Relaxed surfaces of Au2ZnSiTe4 (I-4)

Miller indices refer to the conventional cell with roughly a = 6.2 Å, c = 12.0 Å. A slab's termination, or an adsorbate's site, needn't be the most stable one. Unless it was free, the lattice is the bulk crystal's, which may come from another functional.

A (101) slab (6 Au, 3 Si, 12 Te and 3 Zn atoms), relaxed in r2SCAN with the first 10 atoms held:
24
Lattice="6.2146 0 0 -3.1073 6.7991 0 0 0 30.0418" pbc="T T F"
Te 1.504 6.041 11.856
Au 3.107 3.959 12.658
Te 1.443 1.905 13.404
Au 0 6.649 14.04
Te -1.504 4.52 14.817
Si 0 2.539 15.421
Te 4.771 0.53 16.081
Zn 3.107 5.228 16.803
Te 1.504 3.201 17.384
Au 3.107 1.119 18.185
Te 0.995 4.728 7.582
Au 2.994 6.282 8.135
Au 2.898 3.434 8.869
Te 1.813 0.738 9.287
Si 0.032 5.407 9.869
Te -1.368 3.38 10.604
Zn 0.073 1.19 11.261
Te -1.616 5.809 18.894
Au 0.233 3.917 19.785
Te 4.846 1.729 20.17
Si 3.18 6.515 20.922
Zn 2.733 2.265 21.565
Te 1.731 4.647 21.842
Te 1.474 0.429 22.82

A (110) slab (12 Au, 6 Si, 24 Te and 6 Zn atoms), relaxed in r2SCAN with the first 24 atoms held:
48
Lattice="8.7888 0 0 0 12.0951 0 0 0 27.4432" pbc="T T F"
Te 8.746 4.562 11.411
Te 4.351 10.609 11.411
Au 2.197 3.024 11.524
Zn 6.592 3.024 11.524
Zn 2.197 9.071 11.524
Au 6.592 9.071 11.524
Te 4.438 4.562 11.637
Te 0.043 10.609 11.637
Si 0 0 13.722
Au 4.394 0 13.722
Te 6.705 1.486 13.678
Au 0 6.048 13.722
Si 4.394 6.048 13.722
Te 2.31 7.533 13.678
Te 2.084 1.486 13.765
Te 6.479 7.533 13.765
Te 4.351 4.562 15.806
Te 8.746 10.609 15.806
Zn 2.197 3.024 15.919
Au 6.592 3.024 15.919
Au 2.197 9.071 15.919
Zn 6.592 9.071 15.919
Te 0.043 4.562 16.032
Te 4.438 10.609 16.032
Te 5.047 10.695 7.211
Te 0.064 4.586 7.413
Au 3.273 9.024 8.024
Te 2.445 0.975 8.487
Te 7 7.971 8.957
Zn 1.103 3.086 9.166
Te 6.479 1.671 9.268
Si 8.731 6.174 9.304
Si 4.626 11.984 9.291
Te 2.266 7.262 9.615
Au 0.127 0.641 9.817
Au 5.224 6.454 10.027
Au 7.959 0.407 17.416
Au 4.268 6.689 17.626
Te 2.128 1.215 17.829
Si 4.452 0.127 18.14
Si 8.557 5.937 18.152
Te 6.704 7.719 18.175
Zn 3.291 9.134 18.277
Te 6.183 1.923 18.486
Te 1.949 7.023 18.956
Au 1.122 2.976 19.419
Te 4.331 10.634 20.03
Te 8.136 4.648 20.232

A (101) slab (12 Au, 6 Si, 24 Te and 6 Zn atoms), relaxed in r2SCAN with the first 22 atoms held:
48
Lattice="6.2146 0 0 0 13.5983 0 0 0 30.8429" pbc="T T F"
Te 1.504 6.041 11.856
Te 4.612 12.84 11.856
Au 3.107 3.959 12.658
Au 0 10.758 12.658
Te 1.443 1.905 13.404
Te 4.551 8.704 13.404
Au 0 6.649 14.04
Au 3.107 13.448 14.04
Te 4.71 4.52 14.817
Te 1.603 11.319 14.817
Si 0 2.539 15.421
Si 3.107 9.338 15.421
Te 4.771 0.53 16.081
Te 1.664 7.329 16.081
Zn 3.107 5.228 16.803
Zn 0 12.028 16.803
Te 1.504 3.201 17.384
Te 4.612 10 17.384
Au 3.107 1.119 18.185
Au 0 7.918 18.185
Te 4.551 5.864 18.932
Te 1.443 12.663 18.932
Te 1.087 4.869 7.657
Te 4.156 11.381 7.738
Au 6.141 12.911 8.294
Au 3.011 3.757 8.926
Au 5.771 9.679 9.071
Te 4.615 7.26 9.164
Te 1.865 0.693 9.27
Si 0.046 5.438 9.817
Si 3.08 12.13 9.908
Te 1.667 10.107 10.616
Te 4.893 3.395 10.661
Zn 0.074 1.175 11.153
Zn 3.161 7.977 11.195
Au 0.27 4.016 19.651
Au 3.346 10.62 19.797
Te 4.766 1.841 20.197
Te 1.658 8.55 20.353
Zn 5.16 8.725 20.485
Si 6.141 13.39 20.847
Si 3.075 6.5 20.931
Zn 2.654 2.39 21.541
Te 5.208 11.219 21.821
Te 1.574 4.696 21.881
Au 2.998 12.417 22.325
Te 4.594 7.383 22.642
Te 1.245 0.617 22.865

A (102) slab (10 Au, 5 Si, 20 Te and 5 Zn atoms), relaxed in r2SCAN with the first 8 atoms held:
40
Lattice="6.2146 0 0 0 17.3429 0 0 0 23.0823" pbc="T T F"
Te 4.771 2.103 11.544
Te 4.612 15.118 11.464
Si 0 4.218 11.56
Te 4.71 6.288 11.618
Au 0 8.553 11.56
Te 4.551 10.704 11.613
Au 0 12.889 11.56
Zn 0 17.225 11.56
Te 4.691 2.218 6.45
Te 4.313 15.235 7.289
Te 4.967 6.664 7.445
Te 4.861 10.399 7.524
Au 5.841 0.13 7.766
Zn 5.565 4.126 7.921
Au 5.407 12.937 7.862
Si 5.862 8.529 8.937
Au 4.057 2.122 9.003
Au 3.297 5.641 9.258
Te 1.565 13.038 9.325
Zn 3.084 10.942 9.396
Si 2.99 15.155 9.406
Te 1.42 3.836 9.517
Te 1.692 17.324 9.494
Te 2.002 8.499 9.584
Au 3.167 2.393 13.715
Si 3.04 10.635 13.695
Te 1.76 12.892 13.686
Te 1.282 4.27 13.754
Te 1.582 8.495 13.767
Zn 3.216 6.215 13.879
Te 1.223 17.009 13.88
Au 3.566 15.138 13.977
Si 5.217 16.695 14.962
Zn 5.845 12.708 15.142
Au 5.625 8.159 15.335
Au 5.25 3.771 15.399
Te 4.442 10.62 15.777
Te 4.217 1.381 16.011
Te 4.281 6.101 16.217
Te 4.769 14.703 16.437

A (103) slab (8 Au, 4 Si, 16 Te and 4 Zn atoms), relaxed in r2SCAN with the first 12 atoms held:
32
Lattice="6.2146 0 0 -3.1073 11.1118 0 0 0 27.4045" pbc="T T F"
Au 3.107 0.685 11.358
Te 1.504 2.889 11.699
Zn 3.107 4.937 12.203
Te 1.664 7.119 12.621
Si 3.107 9.19 13.049
Te 4.71 0.097 13.51
Au 0 2.33 13.895
Te 4.551 4.429 14.366
Au 0 6.583 14.74
Te -1.603 8.787 15.081
Zn 0 10.835 15.586
Te 1.664 1.905 16.004
Te 1.062 3.791 7.482
Te 1.564 8.095 7.642
Au 2.972 2.22 8.118
Au 2.693 5.746 8.548
Te 4.918 1.039 9.296
Zn 2.721 9.494 9.376
Si -0.064 3.281 9.689
Au 0.897 7.593 10.136
Te -1.42 5.405 10.19
Te -1.546 9.478 11.083
Si 3.142 3.929 16.416
Te 1.742 6.092 16.824
Au 3.475 8.252 17.542
Te 1.123 10.105 17.848
Au 0.275 1.709 18.307
Zn -0.321 5.636 18.307
Te 4.468 3.483 18.528
Si -1.117 9.592 18.858
Te -1.521 7.327 19.856
Te 1.008 0.169 20.305
